Relaxed surfaces of Ca2Li6PbO6 (R-3)

Miller indices refer to the conventional cell with roughly a = 5.8 Å, c = 16.6 Å. A slab's termination, or an adsorbate's site, needn't be the most stable one. Unless it was free, the lattice is the bulk crystal's, which may come from another functional.

A (2-1-13) slab (8 Ca, 24 Li, 24 O and 4 Pb atoms), relaxed in r2SCAN:
60
Lattice="6.49 0 0 2.6655 9.8331 0 0 0 24.3277" pbc="T T F"
Li 5.888 0.194 7.687
Li 6.775 3.395 7.74
Li 7.685 6.73 7.756
Pb 3.898 5.991 8.032
O 1.651 4.765 8.135
O 0.855 1.523 8.181
O 2.588 8.169 8.168
Ca 2.933 2.732 8.285
Ca 4.685 9.29 8.312
O 4.138 0.65 8.423
O 5.058 3.813 8.595
O 5.989 7.265 8.592
Li 6.491 5.246 9.05
Li 7.401 8.584 9.048
Li 5.63 1.986 9.077
Li 2.027 4.767 10.032
Li 1.132 1.493 10.13
Li 2.909 7.942 10.076
O 3.545 6.071 10.483
O 2.581 2.907 10.6
O 4.296 9.313 10.634
Pb 3.796 0.733 10.88
Ca 4.689 4.014 10.869
Ca 5.604 7.274 10.862
O 6.834 5.201 10.957
O 6.034 1.964 11.116
O 7.775 8.352 11.115
Li 0.937 3.319 11.534
Li 2.658 9.786 11.487
Li 1.841 6.527 11.553
Li 2.887 2.681 12.793
Li 3.832 6.047 12.84
Li 4.649 9.306 12.775
O 4.28 4.037 13.211
O 5.205 7.481 13.213
O 3.481 0.8 13.371
Pb 6.519 5.268 13.447
Ca 5.625 1.986 13.459
Ca 7.376 8.56 13.466
O 1.244 3.093 13.727
O 2.194 6.521 13.694
O 2.945 9.762 13.844
Li 2.692 4.507 14.198
Li 1.798 1.233 14.296
Li 3.581 7.891 14.251
Li 3.823 0.755 15.278
Li 4.684 4.015 15.25
Li 5.579 7.249 15.279
O 5.256 2.188 15.733
O 6.991 8.568 15.736
O 6.176 5.35 15.905
Ca 0.892 3.269 16.043
Ca 1.805 6.543 16.016
O 2.97 4.478 16.146
O 2.173 1.235 16.193
O 3.902 7.665 16.159
Pb 6.416 0.01 16.296
Li 3.539 2.606 16.587
Li 4.426 5.806 16.641
Li 5.295 9.104 16.572

A (2-1-13) slab (8 Ca, 24 Li, 24 O and 4 Pb atoms), relaxed in r2SCAN with the first 30 atoms held:
60
Lattice="6.49 0 0 2.6655 9.8331 0 0 0 26.568" pbc="T T F"
Li 7.324 8.568 11.227
Li 5.563 1.983 11.271
Li 6.465 5.315 11.268
O 6.969 3.291 11.756
O 7.911 6.753 11.761
O 6.181 0.08 11.905
Ca 1.791 1.274 11.978
Pb 2.666 4.555 11.986
Ca 3.54 7.837 11.993
O 5.64 9.03 12.067
O 3.91 2.358 12.21
O 4.852 5.819 12.216
Li 4.497 0.542 12.744
Li 5.356 3.796 12.703
Li 6.258 7.128 12.7
Li 7.324 3.29 13.824
Li 6.465 0.037 13.865
Li 8.229 6.538 13.868
O 1.421 1.475 14.358
O 3.145 7.847 14.352
O 2.356 4.635 14.501
Ca 3.54 2.559 14.59
Ca 4.456 5.829 14.575
Pb 5.331 9.111 14.582
O 5.64 3.753 14.663
O 4.852 0.541 14.812
O 6.576 6.913 14.807
Li 6.258 1.85 15.297
Li 7.163 5.098 15.341
Li 8.022 8.351 15.3
Li 4.726 4.023 8.826
Li 3.857 0.714 8.903
Li 5.618 7.231 8.873
Pb 2.731 9.825 9.138
O 5.256 2.142 9.313
O 6.184 5.358 9.313
O 6.993 8.603 9.285
Ca 7.348 3.286 9.45
Ca 8.257 6.566 9.435
O 2.981 4.479 9.535
O 2.141 1.242 9.696
O 3.886 7.667 9.703
Li 3.579 2.565 10.186
Li 4.479 5.826 10.207
Li 5.327 9.076 10.182
Li 1.752 1.268 16.382
Li 2.67 4.59 16.386
Li 3.518 7.84 16.361
O 3.19 2.591 16.872
O 4.11 5.999 16.865
O 5.016 9.187 17.033
Ca 4.473 0.547 17.118
Ca 6.229 7.1 17.133
O 6.565 1.691 17.255
O 7.494 5.063 17.283
O 8.302 8.308 17.255
Pb 5.265 3.841 17.43
Li 1.474 3.119 17.665
Li 2.379 6.435 17.695
Li 3.271 9.643 17.742

A (0001) slab (4 Ca, 12 Li, 12 O and 2 Pb atoms), relaxed in r2SCAN:
30
Lattice="5.8821 0 0 -2.941 5.094 0 0 0 24.8134" pbc="T T F"
Li 0.98 1.72 7.547
Li -1.942 3.385 7.547
Li 0.962 5.083 7.547
O -1.023 1.773 8.164
O 1.917 3.321 8.164
O -0.894 5.093 8.164
Pb 0 0 9.612
Ca 2.941 1.698 9.649
Ca 0 3.396 9.679
O 1.04 1.807 11.105
O -1.896 3.29 11.105
O 0.856 5.092 11.105
Li 1.929 0.038 11.774
Li 4.885 1.651 11.774
Li 2.01 3.405 11.774
Li 0.997 1.745 13.04
Li -1.929 3.358 13.04
Li 0.931 5.085 13.04
O 1.896 0.107 13.709
O 4.842 1.589 13.709
O 2.085 3.398 13.709
Ca 0 0 15.135
Ca 2.941 1.698 15.164
Pb 0 3.396 15.201
O 3.965 0.075 16.649
O 1.023 1.623 16.649
O 3.835 3.397 16.649
Li 1.942 0.011 17.267
Li 4.902 1.676 17.267
Li 1.979 3.407 17.267

A (2-1-16) slab (12 Ca, 36 Li, 36 O and 6 Pb atoms), relaxed in r2SCAN:
90
Lattice="8.7589 0 0 -3.9501 9.3911 0 0 0 26.0331" pbc="T T F"
Pb 5.698 0.554 7.304
O 5.198 5.872 7.728
O 6.512 2.687 7.763
Li -1.866 4.667 7.783
Li -3.206 7.957 7.801
O 3.846 9.028 7.783
Li -0.566 1.589 7.867
Ca 4.333 3.646 8.051
Ca 3.013 6.812 8.06
Li 1.888 2.668 8.326
Li 0.619 5.737 8.342
O 3.477 1.498 8.407
O 2.204 4.601 8.437
O 0.858 7.69 8.414
Li -0.622 8.958 8.387
O 0.446 2.036 9.426
O -0.776 5.081 9.463
O -2.149 8.42 9.486
Li 2.15 0.934 9.738
Li 0.853 4.05 9.783
Li -0.43 7.145 9.76
Ca 6.957 2.882 10.023
Pb 5.698 6.085 9.957
Li 4.42 1.667 10.109
Li 1.649 8.224 10.124
Ca 4.276 9.204 10.056
Li 3.005 4.948 10.229
O 4.745 3.746 10.297
O 3.356 7.023 10.327
O 6.137 0.734 10.482
O 3.16 1.205 11.643
O 1.722 4.535 11.634
O 0.372 7.533 11.559
Li 3.592 3.18 11.725
Li 2.13 6.504 11.715
Li 4.867 0.233 11.853
Pb 0.885 2.222 12.014
Ca -1.775 8.459 11.99
Ca -0.514 5.326 12.078
Li 5.587 4.257 12.16
Li 6.948 1.134 12.255
Li 4.382 7.26 12.258
O 7.303 3.195 12.364
O 4.754 9.237 12.365
O -2.598 6.28 12.602
O 4.316 3.653 13.431
O 5.722 0.695 13.668
O 3.173 6.738 13.669
Li 6.095 2.673 13.775
Li 3.529 8.799 13.778
Li 4.889 5.676 13.873
Ca 3.492 1.474 14.043
Ca 2.231 4.607 13.955
Pb 0.833 7.711 14.019
Li 0.8 0.309 14.18
Li -0.413 3.429 14.318
Li -1.874 6.753 14.308
O -0.005 5.398 14.399
O -1.443 8.728 14.391
O 1.346 2.4 14.475
O 4.339 9.199 15.551
O 7.12 2.91 15.706
O 5.731 6.187 15.736
Li -1.288 4.985 15.804
Li 0.069 1.708 15.91
Li -2.703 8.266 15.924
Ca 6.2 0.729 15.977
Ca 3.519 7.051 16.01
Pb 4.778 3.847 16.076
Li 2.148 2.787 16.273
Li 0.865 5.883 16.25
Li -0.432 8.999 16.295
O 3.866 1.512 16.547
O 2.493 4.852 16.57
O 1.271 7.897 16.607
Li 2.339 0.975 17.647
O 0.859 2.243 17.62
O -0.486 5.332 17.596
O -1.76 8.435 17.626
Li 1.098 4.195 17.692
Li -0.171 7.265 17.707
Ca -1.296 3.121 17.973
Ca -2.615 6.287 17.982
Li 4.923 1.976 18.233
Li 3.584 5.266 18.25
Li 2.283 8.344 18.166
O 6.63 0.905 18.25
O 5.278 4.061 18.305
O 3.964 7.246 18.27
Pb 4.778 9.379 18.729
